Relaxed structures from a DFT study of an O vacancy near the interface of Al2O3 on Ga-terminated GaAs(001)

They can include metastable forms and reference structures, such as a clean host or a free molecule. Learned potentials proposed many of the starting structures, and made any amorphous part.

A reaction's end (Al56As48Ga56H3O94, charge +1), relaxed in r2SCAN:
257
Lattice="11.3358 0 0 0 11.3358 0 -0.0466 0.1965 31.2178" pbc="T T T"
Ga 8.653 8.686 0.182
Ga 8.152 2.731 0.276
O 1.712 4.068 0.27
Ga 5.78 5.476 0.334
Ga 2.565 8.807 0.257
Ga 0.12 11.236 0.328
Ga 5.258 0.462 0.522
Ga 2.846 2.891 1.008
As 9.805 4.277 1.391
As 1.253 7.132 1.484
As 7.05 7.244 1.489
As 4.094 10.039 1.723
As 9.886 10.043 1.755
As 1.324 1.312 1.929
As 6.962 1.447 1.894
As 4.359 4.425 1.97
Ga 8.448 5.721 2.92
Ga 11.208 2.946 2.997
Ga 2.684 5.825 3.047
Ga 5.601 8.583 3.009
Ga 11.288 8.513 3.058
Ga 8.441 0.024 3.21
Ga 5.692 2.949 3.342
Ga 2.774 11.326 3.309
As 9.842 7.101 4.449
As 9.84 1.541 4.516
As 1.32 4.325 4.455
As 4.157 7.204 4.469
As 6.992 9.932 4.538
As 4.196 1.485 4.62
As 7.129 4.414 4.575
As 1.315 9.898 4.592
Ga 11.252 0.073 5.912
Ga 2.73 2.921 5.938
Ga 11.261 5.723 5.903
Ga 5.585 5.78 5.894
Ga 8.439 8.509 5.909
Ga 5.618 0.05 5.984
Ga 8.466 2.929 5.975
Ga 2.779 8.549 5.977
As 4.187 4.338 7.319
As 9.848 9.968 7.317
As 1.333 1.471 7.353
As 7.036 1.496 7.364
As 9.876 4.324 7.38
As 1.346 7.125 7.355
As 7.004 7.144 7.361
As 4.186 9.975 7.382
Ga 8.455 11.389 8.741
Ga 5.589 2.912 8.751
Ga 11.258 2.879 8.773
Ga 2.781 5.728 8.754
Ga 8.425 5.721 8.768
Ga 5.61 8.569 8.783
Ga 11.277 8.574 8.754
Ga 2.757 11.388 8.771
As 1.359 4.3 10.139
As 9.852 1.444 10.2
As 4.187 1.47 10.162
As 7.014 4.304 10.203
As 4.179 7.156 10.191
As 9.842 7.16 10.163
As 1.354 9.971 10.22
As 7.047 9.993 10.167
Ga 2.728 2.86 11.538
Ga 11.29 5.735 11.52
Ga 8.406 2.836 11.604
Ga 5.608 5.761 11.595
Ga 2.78 8.551 11.649
Ga 8.447 8.582 11.589
Ga 5.633 11.402 11.563
Ga 11.273 11.389 11.641
As 4.127 4.296 12.899
As 9.903 4.28 12.905
As 1.362 1.489 13.049
As 1.319 7.098 13.027
As 7.01 7.218 13.02
As 4.264 9.997 13.01
As 6.987 1.435 13.077
As 9.866 9.947 13.065
Ga 8.495 5.715 14.222
Ga 5.467 2.919 14.346
Ga 11.264 2.948 14.431
Ga 2.745 5.627 14.372
Ga 2.865 11.42 14.392
Ga 11.306 8.541 14.489
Ga 5.624 8.625 14.541
Ga 8.423 11.316 14.487
As 6.954 4.419 15.526
As 4.116 7.073 15.733
As 9.848 1.489 15.813
As 9.842 6.986 15.826
As 1.574 9.916 15.794
As 4.135 1.552 15.92
As 1.383 4.263 15.957
As 7.116 9.947 16.093
Ga 8.103 2.838 16.849
Ga 0.175 0.146 16.967
Ga 5.706 5.84 17.058
Ga 5.751 0.313 17.252
Ga 0.152 5.899 17.317
Ga 8.306 8.052 17.369
Ga 2.775 8.277 17.366
Ga 2.437 2.569 17.473
O 6.919 1.734 17.886
O 6.661 7.293 17.89
O 1.017 7.533 17.948
H 5.072 4.885 18.109
O 1.229 1.248 18.176
O 8.4 3.808 18.387
O 11.055 10.423 18.412
O 4.172 8.387 18.648
O 4.645 11.154 18.663
O 9.586 7.995 18.827
Al -0.005 8.735 18.837
O 11.255 4.764 18.934
O 2.946 3.686 18.961
O 1.981 9.916 19.426
Al 7.44 2.408 19.5
Al 5.882 7.789 19.514
Al 9.653 4.086 19.563
Al 1.006 11.371 19.588
Al 1.57 4.509 19.875
Al 3.641 9.602 19.852
Al 5.176 0.496 20.145
Al 4.441 3.64 20.121
O 6.278 3.742 20.121
O 9.198 2.371 20.153
O 6.894 0.731 20.302
O 5.184 6.256 20.285
O 7.417 7.087 20.305
O 1.906 6.265 20.416
Al 8.968 7.77 20.542
O 6.067 9.384 20.474
O -0.028 8.483 20.633
O 4.381 1.976 20.731
Al 6.912 5.423 20.731
O 8.792 5.013 20.805
O 10.889 11.296 20.776
O 1.804 1.027 20.948
Al 3.602 6.529 21.06
O 8.798 9.456 21.061
O 3.744 8.332 21.192
Al 7.386 10.532 21.233
O 4.111 10.844 21.218
Al 9.783 1.216 21.301
O 3.516 4.579 21.3
Al 0.597 6.982 21.43
H 0.38 4.469 21.483
Al 1.048 2.494 21.598
Al 10.457 9.805 21.595
O 11.219 5.326 21.692
Al 3.318 1.089 21.883
O 9.728 7.201 22.129
O 8.592 0.375 22.207
Al 4.985 9.284 22.22
O 10.816 2.092 22.455
O 6.769 5.328 22.525
Al 9.568 5.366 22.469
O 2.356 2.695 22.845
O 6.478 10.378 22.832
O 3.6 6.448 22.95
O 1.047 7.563 23.03
Al 3.215 4.4 23.065
O 6.021 7.927 23.058
O 6.614 2.087 23.28
O 8.857 3.854 23.263
O 10.807 9.686 23.314
Al 5.446 6.244 23.409
O 4.01 0.742 23.48
Al 7.035 3.817 23.499
O 3.693 9.343 23.614
Al 7.672 0.406 23.749
O 4.838 4.315 23.705
Al 10.594 7.618 23.839
Al 2.664 7.832 23.778
Al 9.821 2.528 23.914
O 10.469 5.833 24.048
Al 7.132 8.907 24.105
O 1.476 0.699 24.251
Al 5.316 1.558 24.33
O 2.124 4.428 24.507
O 8.282 10.222 24.522
Al 0.38 10.679 24.498
Al 3.085 10.838 24.5
Al 1.558 2.574 24.604
O 8.733 7.838 24.725
O 8.796 1.437 24.812
O 11.165 3.133 24.871
O 5.317 6.298 25.147
O 1.749 9.716 25.079
O 6.459 0.489 25.241
O 6.871 4.234 25.197
Al 10.84 4.82 25.397
Al 5.087 4.441 25.545
O 2.326 7.174 25.463
Al 9.461 9.403 25.529
O 4.694 2.626 25.564
O 11.007 8.171 25.571
O 6.134 8.979 25.654
O 10.596 10.786 25.837
Al 2.258 5.444 25.988
O 4.003 11.389 25.958
Al 1.329 8.448 26.245
Al 7.825 1.157 26.422
O 2.018 2.304 26.371
O 9.401 5.133 26.376
Al 5.878 7.36 26.399
Al 5.673 10.536 26.423
Al 8.964 7.121 26.533
Al 3.692 1.72 26.636
O 3.741 4.858 26.674
O 0.64 5.227 26.692
Al 7.646 4.572 26.752
O 7.354 6.52 26.882
O 7.926 2.777 27.06
O 8.872 8.932 27.124
O 4.608 7.24 27.611
Al 10.551 11.091 27.568
O 6.709 11.493 27.637
O 9.099 0.7 27.808
Al 0.862 2.3 27.784
O 6.022 4.526 27.764
O 2.082 8.997 27.774
O 4.831 9.839 27.88
O 0.716 0.553 28.028
O 10.675 3.168 27.993
O 9.967 6.931 28.009
Al 10.389 5.177 28.111
O 4.336 1.663 28.251
Al 4.478 5.548 28.284
Al 9.021 2.634 28.442
Al 3.738 8.537 28.416
O 11.01 9.702 28.526
O 8.601 4.51 28.743
Al 9.658 8.556 28.793
Al 4.808 11.301 28.822
Al 1.418 10.338 28.94
O 1.858 2.838 29.13
O 3.007 5.399 29.145
Al 7.686 11.451 29.244
Al 6.918 4.829 29.283
O 3.008 11.279 29.328
Al 3.118 1.71 29.566
O 0.084 5.333 29.593
O 5.66 6.003 29.735
O 8.425 9.84 29.733
Al 1.699 4.571 29.815
O 8.287 1.837 29.893
O 3.52 8.481 30.095
O 6.004 11.443 30.114
H 10.775 0.941 30.404
O 9.778 7.719 30.487
O 1.161 10.119 30.723
O 6.88 4.192 30.919
O 3.931 1.96 31.083
Ga 10.846 6.251 31.153

A reaction's end (Al56As48Ga56H3O94, charge +1), relaxed in r2SCAN:
257
Lattice="11.3358 0 0 0 11.3358 0 -0.0466 0.1965 31.2178" pbc="T T T"
Ga 8.679 8.688 0.151
Ga 8.187 2.732 0.263
O 1.769 4.098 0.256
Ga 5.816 5.48 0.328
Ga 2.59 8.813 0.251
Ga 0.144 11.246 0.318
Ga 5.29 0.465 0.514
Ga 2.878 2.903 1.004
As 9.829 4.287 1.388
As 1.268 7.144 1.477
As 7.072 7.259 1.477
As 4.112 10.054 1.719
As 9.899 10.053 1.734
As 1.344 1.33 1.918
As 6.985 1.462 1.885
As 4.387 4.439 1.968
Ga 8.468 5.737 2.916
Ga 11.229 2.961 2.998
Ga 2.704 5.84 3.042
Ga 11.302 8.529 3.05
Ga 5.619 8.597 3.005
Ga 8.46 0.036 3.202
Ga 5.715 2.963 3.342
Ga 2.791 11.346 3.305
As 9.855 7.122 4.447
As 9.853 1.559 4.513
As 1.336 4.346 4.455
As 4.17 7.224 4.467
As 7.005 9.953 4.534
As 4.21 1.506 4.62
As 7.145 4.435 4.575
As 1.325 9.921 4.585
Ga 11.264 0.096 5.914
Ga 2.742 2.945 5.941
Ga 11.273 5.747 5.905
Ga 5.597 5.801 5.897
Ga 8.449 8.532 5.911
Ga 5.629 0.071 5.987
Ga 8.48 2.95 5.977
Ga 2.788 8.573 5.976
As 4.193 4.367 7.325
As 9.854 9.998 7.32
As 1.339 1.499 7.357
As 7.043 1.524 7.368
As 9.882 4.352 7.384
As 1.352 7.156 7.359
As 7.009 7.171 7.364
As 4.19 10.002 7.386
Ga 8.461 0.084 8.749
Ga 2.762 0.083 8.78
Ga 5.592 2.94 8.758
Ga 11.262 2.909 8.782
Ga 8.427 5.749 8.776
Ga 2.785 5.761 8.762
Ga 5.611 8.596 8.791
Ga 11.28 8.606 8.761
As 1.359 4.336 10.147
As 4.186 1.506 10.174
As 9.85 1.48 10.211
As 7.009 4.337 10.212
As 4.176 7.192 10.206
As 9.839 7.197 10.169
As 1.352 10.008 10.23
As 7.047 10.027 10.172
Ga 11.288 5.775 11.528
Ga 5.634 0.1 11.573
Ga 2.725 2.9 11.553
Ga 8.398 2.872 11.619
Ga 5.601 5.791 11.613
Ga 8.441 8.617 11.602
Ga 11.272 0.093 11.657
Ga 2.774 8.594 11.666
As 4.116 4.334 12.926
As 9.892 4.327 12.911
As 1.309 7.141 13.041
As 6.999 7.257 13.035
As 4.257 10.047 13.026
As 1.355 1.536 13.066
As 6.977 1.472 13.095
As 9.857 9.987 13.077
Ga 8.489 5.76 14.239
Ga 2.871 0.149 14.417
Ga 5.446 2.943 14.377
Ga 11.245 3.001 14.441
Ga 2.73 5.675 14.399
Ga 11.295 8.588 14.505
Ga 8.417 11.356 14.506
Ga 5.597 8.656 14.555
As 6.943 4.456 15.532
As 9.841 1.538 15.826
As 4.08 7.129 15.77
As 1.571 9.972 15.792
As 9.829 7.031 15.854
As 4.095 1.627 15.981
As 1.345 4.324 15.975
As 7.087 9.986 16.106
Ga 8.085 2.874 16.863
Ga 0.209 0.23 16.968
Ga 5.68 5.868 17.055
Ga 5.721 0.352 17.267
Ga 0.139 5.951 17.368
Ga 8.259 8.086 17.371
Ga 2.729 8.361 17.417
Ga 2.385 2.712 17.566
O 6.902 1.76 17.904
O 6.643 7.299 17.928
O 0.974 7.606 17.985
H 5.076 4.916 18.122
O 1.218 1.319 18.21
O 8.373 3.836 18.414
O 11.039 10.479 18.36
O 4.164 8.397 18.668
O 4.667 11.18 18.719
Al 11.247 8.815 18.811
O 9.56 8.014 18.858
O 2.889 3.899 18.965
O 11.193 4.877 18.991
O 2.055 10.055 19.34
Al 7.396 2.442 19.51
Al 5.825 7.73 19.543
Al 9.652 4.088 19.57
Al 0.98 11.424 19.626
Al 3.696 9.712 19.805
H 1.086 2.952 20.111
Al 4.324 3.797 20.132
O 6.22 3.762 20.14
Al 1.395 4.633 20.121
Al 5.119 0.638 20.181
O 9.13 2.41 20.195
O 6.85 0.747 20.343
O 7.385 7.001 20.334
O 5.06 6.217 20.359
O 1.729 6.425 20.513
Al 8.971 7.645 20.532
O 6.022 9.325 20.487
O 0.016 8.815 20.613
O 4.257 2.092 20.732
O 10.74 11.361 20.667
Al 6.938 5.352 20.791
O 8.852 4.982 20.863
O 1.668 0.986 21.111
Al 3.473 6.623 21.096
O 3.658 8.412 21.185
O 8.722 9.282 21.193
Al 7.322 10.46 21.217
O 4.117 10.923 21.234
Al 9.678 1.227 21.309
O 3.188 4.628 21.296
Al 0.595 7.39 21.427
O 0.17 4.329 21.634
Al 10.323 9.945 21.616
Al 0.855 2.558 21.712
O 10.177 6.943 21.819
Al 3.226 1.155 21.907
O 8.57 0.24 22.181
Al 4.928 9.301 22.2
Al 9.994 5.084 22.336
O 6.722 5.253 22.547
O 10.736 1.896 22.554
O 6.429 10.353 22.834
O 2.246 2.738 22.87
O 3.539 6.505 22.963
O 5.973 7.894 23.017
Al 3.05 4.462 23.094
O 1.077 7.663 23.082
O 6.674 2.101 23.257
O 8.982 3.81 23.283
O 10.792 9.732 23.305
Al 5.388 6.201 23.374
O 3.995 0.816 23.486
Al 7.193 3.807 23.493
O 3.726 9.388 23.635
Al 7.662 0.348 23.742
O 4.682 4.345 23.681
O 10.701 5.727 23.93
Al 10.704 7.521 23.905
Al 2.686 7.901 23.858
Al 9.843 2.442 23.992
Al 7.041 8.922 24.033
O 1.518 0.686 24.309
Al 5.344 1.601 24.286
O 8.254 10.144 24.488
Al 0.409 10.667 24.481
Al 3.1 10.879 24.509
Al 1.573 2.552 24.646
O 2.035 4.448 24.581
O 8.903 7.755 24.619
O 8.785 1.353 24.82
O 11.178 3.049 24.942
O 5.319 6.287 25.118
O 1.777 9.684 25.063
O 6.446 0.475 25.206
O 6.865 4.218 25.157
Al 10.927 4.772 25.375
Al 9.493 9.363 25.45
Al 5.072 4.439 25.478
O 2.364 7.174 25.517
O 4.732 2.626 25.557
O 11.076 8.118 25.596
O 6.125 8.961 25.623
O 10.61 10.751 25.808
O 4.011 11.385 25.978
Al 2.274 5.449 26.055
O 9.443 5.13 26.287
Al 1.366 8.453 26.283
Al 7.818 1.137 26.416
O 2.062 2.304 26.399
Al 5.899 7.338 26.366
Al 5.671 10.524 26.405
Al 9.023 7.082 26.479
Al 3.738 1.726 26.641
Al 7.665 4.569 26.711
O 3.777 4.84 26.667
O 0.645 5.218 26.738
O 7.394 6.507 26.799
O 7.959 2.771 27.014
O 8.898 8.89 27.049
Al 10.559 11.069 27.538
O 4.652 7.232 27.602
O 6.72 11.487 27.61
O 9.11 0.683 27.79
Al 0.886 2.284 27.793
O 6.068 4.533 27.755
O 2.124 9.002 27.796
O 4.861 9.829 27.881
O 0.722 0.537 28.012
O 10.7 3.155 27.984
O 9.979 6.905 27.986
Al 10.438 5.165 28.085
O 4.375 1.667 28.258
Al 4.515 5.536 28.269
Al 9.041 2.634 28.413
Al 3.782 8.521 28.428
O 11.029 9.676 28.488
O 8.632 4.511 28.69
Al 9.669 8.534 28.748
Al 4.826 11.295 28.818
Al 1.435 10.341 28.932
O 1.88 2.833 29.138
O 3.008 5.418 29.083
Al 7.709 11.447 29.221
Al 6.959 4.836 29.267
O 3.027 11.286 29.319
Al 3.15 1.714 29.568
O 0.105 5.327 29.587
O 5.678 5.989 29.727
O 8.444 9.827 29.689
Al 1.727 4.58 29.8
O 8.306 1.841 29.867
O 3.569 8.478 30.108
O 6.033 11.439 30.101
H 10.803 0.947 30.388
O 9.793 7.713 30.457
O 1.178 10.119 30.71
O 6.936 4.212 30.907
O 3.963 1.967 31.082
Ga 10.865 6.254 31.139

A reaction's end (Al56As48Ga56H3O94, charge +1), relaxed in r2SCAN:
257
Lattice="11.3358 0 0 0 11.3358 0 -0.0466 0.1965 31.2178" pbc="T T T"
Ga 8.665 8.685 0.163
Ga 8.168 2.734 0.255
O 1.726 4.064 0.267
Ga 5.8 5.464 0.308
Ga 2.579 8.806 0.257
Ga 0.131 11.235 0.32
Ga 5.277 0.46 0.528
Ga 2.854 2.889 1.017
As 9.811 4.279 1.381
As 1.258 7.133 1.477
As 7.054 7.242 1.469
As 4.101 10.041 1.725
As 9.89 10.043 1.743
As 1.325 1.312 1.928
As 6.977 1.459 1.886
As 4.372 4.43 1.958
Ga 8.449 5.724 2.91
Ga 11.207 2.946 2.994
Ga 2.69 5.825 3.038
Ga 5.604 8.578 3.001
Ga 11.289 8.513 3.051
Ga 8.445 0.025 3.202
Ga 5.696 2.952 3.337
Ga 2.775 11.327 3.309
As 1.32 4.328 4.447
As 9.839 7.103 4.441
As 9.837 1.542 4.513
As 4.155 7.205 4.465
As 6.991 9.934 4.528
As 4.196 1.49 4.615
As 7.129 4.419 4.571
As 1.311 9.899 4.588
Ga 11.246 0.074 5.91
Ga 2.724 2.923 5.934
Ga 11.255 5.724 5.897
Ga 5.58 5.78 5.892
Ga 8.432 8.51 5.904
Ga 5.612 0.049 5.978
Ga 8.46 2.93 5.972
Ga 2.772 8.549 5.974
As 1.323 1.474 7.349
As 4.176 4.342 7.318
As 9.837 9.971 7.314
As 7.025 1.498 7.36
As 9.866 4.328 7.375
As 1.334 7.128 7.351
As 6.994 7.147 7.357
As 4.175 9.977 7.379
Ga 5.573 2.911 8.749
Ga 8.441 11.39 8.739
Ga 2.743 0.054 8.77
Ga 11.243 2.88 8.772
Ga 2.765 5.732 8.753
Ga 8.41 5.721 8.766
Ga 5.594 8.569 8.782
Ga 11.26 8.574 8.752
As 1.34 4.303 10.137
As 9.832 1.448 10.198
As 4.167 1.474 10.164
As 6.993 4.305 10.2
As 4.158 7.161 10.193
As 9.821 7.164 10.162
As 1.335 9.973 10.217
As 7.028 9.996 10.164
Ga 2.707 2.866 11.541
Ga 11.267 5.737 11.517
Ga 8.377 2.834 11.605
Ga 5.583 5.757 11.595
Ga 8.42 8.582 11.591
Ga 5.611 11.4 11.564
Ga 11.251 11.39 11.639
Ga 2.756 8.558 11.654
As 4.104 4.298 12.908
As 9.872 4.284 12.899
As 1.338 1.49 13.047
As 1.294 7.1 13.025
As 6.973 7.223 13.02
As 4.236 10.008 13.018
As 6.953 1.436 13.083
As 9.838 9.952 13.062
Ga 8.46 5.719 14.214
Ga 2.849 0.109 14.408
Ga 5.423 2.906 14.368
Ga 11.234 2.949 14.419
Ga 2.721 5.635 14.38
Ga 11.277 8.545 14.482
Ga 8.382 11.308 14.487
Ga 5.573 8.617 14.55
As 6.918 4.422 15.519
As 9.802 1.498 15.804
As 9.806 6.991 15.811
As 4.061 7.085 15.767
As 1.564 9.912 15.782
As 1.348 4.258 15.938
As 4.074 1.583 15.974
As 7.064 9.944 16.098
Ga 0.148 0.152 16.9
Ga 8.055 2.844 16.853
Ga 5.65 5.816 17.061
Ga 5.71 0.323 17.263
Ga 0.121 5.878 17.282
Ga 8.232 8.021 17.343
Ga 2.734 8.3 17.436
Ga 2.368 2.662 17.571
O 6.886 1.733 17.895
O 6.628 7.242 17.908
O 0.952 7.534 17.913
H 5.008 4.834 18.085
O 1.175 1.24 18.189
O 11.058 10.352 18.344
O 8.341 3.812 18.395
O 4.19 8.412 18.648
O 4.645 11.171 18.718
O 9.493 7.95 18.825
Al 11.182 8.647 18.779
O 11.166 4.804 18.875
O 2.837 3.788 19.012
O 2.09 10 19.421
Al 0.933 11.273 19.442
Al 7.398 2.442 19.504
Al 9.627 4.094 19.541
Al 5.846 7.775 19.52
Al 3.75 9.684 19.843
Al 4.34 3.763 20.108
O 6.221 3.758 20.123
Al 1.294 4.649 20.091
Al 5.138 0.609 20.169
O 9.161 2.389 20.155
O 6.856 0.785 20.334
O 5.137 6.233 20.263
O 7.363 7.084 20.349
O 1.937 6.409 20.352
O 6.052 9.399 20.456
Al 8.929 7.728 20.564
O 11.299 8.524 20.576
O 4.263 2.062 20.714
Al 6.883 5.412 20.746
O 10.9 11.3 20.718
O 8.811 5.042 20.796
Al 3.58 6.586 21.063
O 8.773 9.435 21.05
O 1.759 0.889 21.197
O 3.789 8.391 21.197
Al 7.365 10.542 21.206
Al 9.79 1.236 21.272
O 4.158 10.937 21.286
O 3.45 4.653 21.354
Al 0.603 7.017 21.4
O 0.078 5.275 21.485
Al 1.002 2.626 21.591
Al 10.43 9.803 21.56
H 1.226 0.315 21.773
Al 3.396 1.195 22.005
O 9.81 7.185 22.101
O 8.615 0.357 22.168
Al 5.008 9.307 22.238
Al 9.814 5.309 22.347
O 10.842 2.038 22.467
O 6.716 5.295 22.521
O 2.355 2.721 22.847
O 6.506 10.38 22.83
O 3.607 6.507 22.974
O 1.066 7.618 23.007
Al 3.183 4.471 23.101
O 6.036 7.926 23.068
O 8.965 3.867 23.22
O 6.679 2.13 23.275
O 10.861 9.765 23.258
Al 5.437 6.238 23.432
Al 7.163 3.846 23.483
O 4.074 0.821 23.574
O 3.724 9.387 23.631
Al 7.712 0.382 23.728
O 4.772 4.343 23.78
Al 10.639 7.578 23.823
Al 2.673 7.881 23.784
Al 9.86 2.511 23.914
O 10.622 5.787 23.97
Al 7.158 8.894 24.098
O 1.528 0.691 24.22
Al 5.411 1.636 24.368
O 2.079 4.446 24.529
O 8.326 10.197 24.492
Al 0.418 10.679 24.491
Al 3.135 10.862 24.54
Al 1.59 2.575 24.61
O 8.795 7.811 24.702
O 8.831 1.417 24.791
O 11.194 3.095 24.89
O 1.786 9.73 25.094
O 6.509 0.488 25.231
O 6.933 4.263 25.166
O 5.368 6.313 25.174
Al 10.911 4.808 25.365
O 2.343 7.189 25.465
O 11.048 8.178 25.539
Al 9.506 9.393 25.508
Al 5.143 4.462 25.584
O 4.806 2.641 25.65
O 6.182 8.987 25.664
O 10.631 10.785 25.824
Al 2.279 5.464 25.997
O 4.04 11.39 26.009
O 9.456 5.155 26.321
Al 1.357 8.46 26.253
Al 7.867 1.154 26.409
O 2.07 2.295 26.365
Al 5.927 7.373 26.419
Al 5.713 10.542 26.434
Al 9.013 7.116 26.514
Al 3.75 1.732 26.661
Al 7.707 4.583 26.728
O 3.754 4.871 26.677
O 0.662 5.23 26.707
O 7.406 6.53 26.894
O 7.968 2.782 27.024
O 8.912 8.93 27.102
O 4.638 7.251 27.612
Al 10.583 11.093 27.555
O 6.75 11.503 27.632
O 6.043 4.542 27.709
O 9.14 0.711 27.79
Al 0.897 2.3 27.773
O 2.115 9.002 27.781
O 4.879 9.838 27.9
O 0.748 0.554 28.017
O 10.711 3.173 27.976
O 10.024 6.937 27.985
Al 10.455 5.186 28.073
O 4.369 1.668 28.285
Al 4.487 5.558 28.273
Al 9.054 2.639 28.416
Al 3.771 8.542 28.425
O 11.04 9.703 28.512
O 8.62 4.52 28.684
Al 9.688 8.555 28.776
Al 4.824 11.3 28.838
Al 1.442 10.34 28.938
O 1.885 2.84 29.125
O 3.022 5.411 29.145
Al 6.94 4.834 29.238
Al 7.709 11.458 29.239
O 3.028 11.278 29.334
Al 3.136 1.709 29.581
O 0.104 5.33 29.586
O 5.675 5.992 29.708
O 8.451 9.844 29.715
Al 1.72 4.572 29.814
O 8.314 1.845 29.87
O 3.548 8.483 30.104
O 6.032 11.444 30.119
H 10.794 0.936 30.389
O 9.789 7.716 30.467
O 1.175 10.117 30.719
O 6.906 4.193 30.875
O 3.941 1.954 31.1
Ga 10.857 6.249 31.14
